Relaxed structures from a DFT study of a free-standing 3.07 nm thick (111) film of Al3Sc (Pm-3m); 13 atomic layers

They can include metastable forms, forms that only their symmetry keeps from distorting, and reference structures, such as a clean host or a free molecule. Many lattices were held, and may come from another functional.

A film (39 Al and 13 Sc atoms), relaxed in PBEsol:
52
Lattice="5.7793 0 0 2.8897 5.0051 0 0 0 43.3" pbc="T T F"
Al 2.89 0.023 7.392
Al 1.465 2.491 7.392
Al 4.314 2.491 7.392
Sc 0 0 7.571
Al 1.471 0.849 9.839
Al 4.308 0.849 9.839
Al 2.89 3.307 9.839
Sc 5.779 3.337 9.918
Sc 2.89 1.668 12.244
Al 5.779 1.667 12.233
Al 4.334 4.171 12.233
Al 7.225 4.171 12.233
Sc 0 0 14.601
Al 4.337 2.504 14.589
Al 7.222 2.504 14.589
Al 5.779 5.003 14.589
Al 1.445 0.834 16.943
Al 4.334 0.834 16.943
Al 2.89 3.337 16.943
Sc 5.779 3.337 16.953
Sc 2.89 1.668 19.299
Al 5.779 1.669 19.298
Al 4.335 4.17 19.298
Al 7.223 4.17 19.298
Sc 0 0 21.65
Al 2.89 0 21.65
Al 1.445 2.503 21.65
Al 4.334 2.503 21.65
Al 1.446 0.835 24.002
Al 4.334 0.835 24.002
Al 2.89 3.336 24.002
Sc 5.779 3.337 24.001
Sc 2.89 1.668 26.347
Al 5.779 1.669 26.357
Al 4.335 4.171 26.357
Al 7.224 4.171 26.357
Sc 0 0 28.699
Al 2.89 0.003 28.711
Al 1.447 2.501 28.711
Al 4.332 2.501 28.711
Al 1.444 0.834 31.067
Al 4.335 0.834 31.067
Al 2.89 3.338 31.067
Sc 5.779 3.337 31.056
Sc 2.89 1.668 33.382
Al 5.779 1.698 33.461
Al 4.361 4.156 33.461
Al 7.198 4.156 33.461
Sc 0 0 35.729
Al 4.355 2.514 35.908
Al 7.204 2.514 35.908
Al 5.779 4.982 35.908

A film (39 Al and 13 Sc atoms), relaxed in r2SCAN:
52
Lattice="5.7793 0 0 2.8897 5.0051 0 0 0 43.3" pbc="T T F"
Al 2.89 0.028 7.348
Al 1.469 2.489 7.348
Al 4.31 2.489 7.348
Sc 0 0 7.509
Al 1.471 0.849 9.792
Al 4.308 0.849 9.792
Al 2.89 3.306 9.792
Sc 5.779 3.337 9.864
Sc 2.89 1.668 12.199
Al 5.779 1.666 12.196
Al 4.332 4.172 12.196
Al 7.226 4.172 12.196
Sc 0 0 14.571
Al 4.338 2.504 14.558
Al 7.221 2.504 14.558
Al 5.779 5.002 14.558
Al 1.445 0.835 16.923
Al 4.334 0.835 16.923
Al 2.89 3.336 16.923
Sc 5.779 3.337 16.928
Sc 2.89 1.668 19.287
Al 5.779 1.67 19.289
Al 4.336 4.17 19.289
Al 7.223 4.17 19.289
Sc 0 0 21.65
Al 2.89 0 21.65
Al 1.445 2.503 21.65
Al 4.334 2.503 21.65
Al 1.446 0.835 24.011
Al 4.333 0.835 24.011
Al 2.89 3.335 24.011
Sc 5.779 3.337 24.013
Sc 2.89 1.668 26.372
Al 5.779 1.669 26.377
Al 4.335 4.171 26.377
Al 7.224 4.171 26.377
Sc 0 0 28.729
Al 2.89 0.004 28.742
Al 1.448 2.501 28.742
Al 4.331 2.501 28.742
Al 1.443 0.833 31.104
Al 4.337 0.833 31.104
Al 2.89 3.339 31.104
Sc 5.779 3.337 31.101
Sc 2.89 1.668 33.436
Al 5.779 1.699 33.508
Al 4.361 4.156 33.508
Al 7.198 4.156 33.508
Sc 0 0 35.791
Al 4.359 2.516 35.952
Al 7.2 2.516 35.952
Al 5.779 4.977 35.952
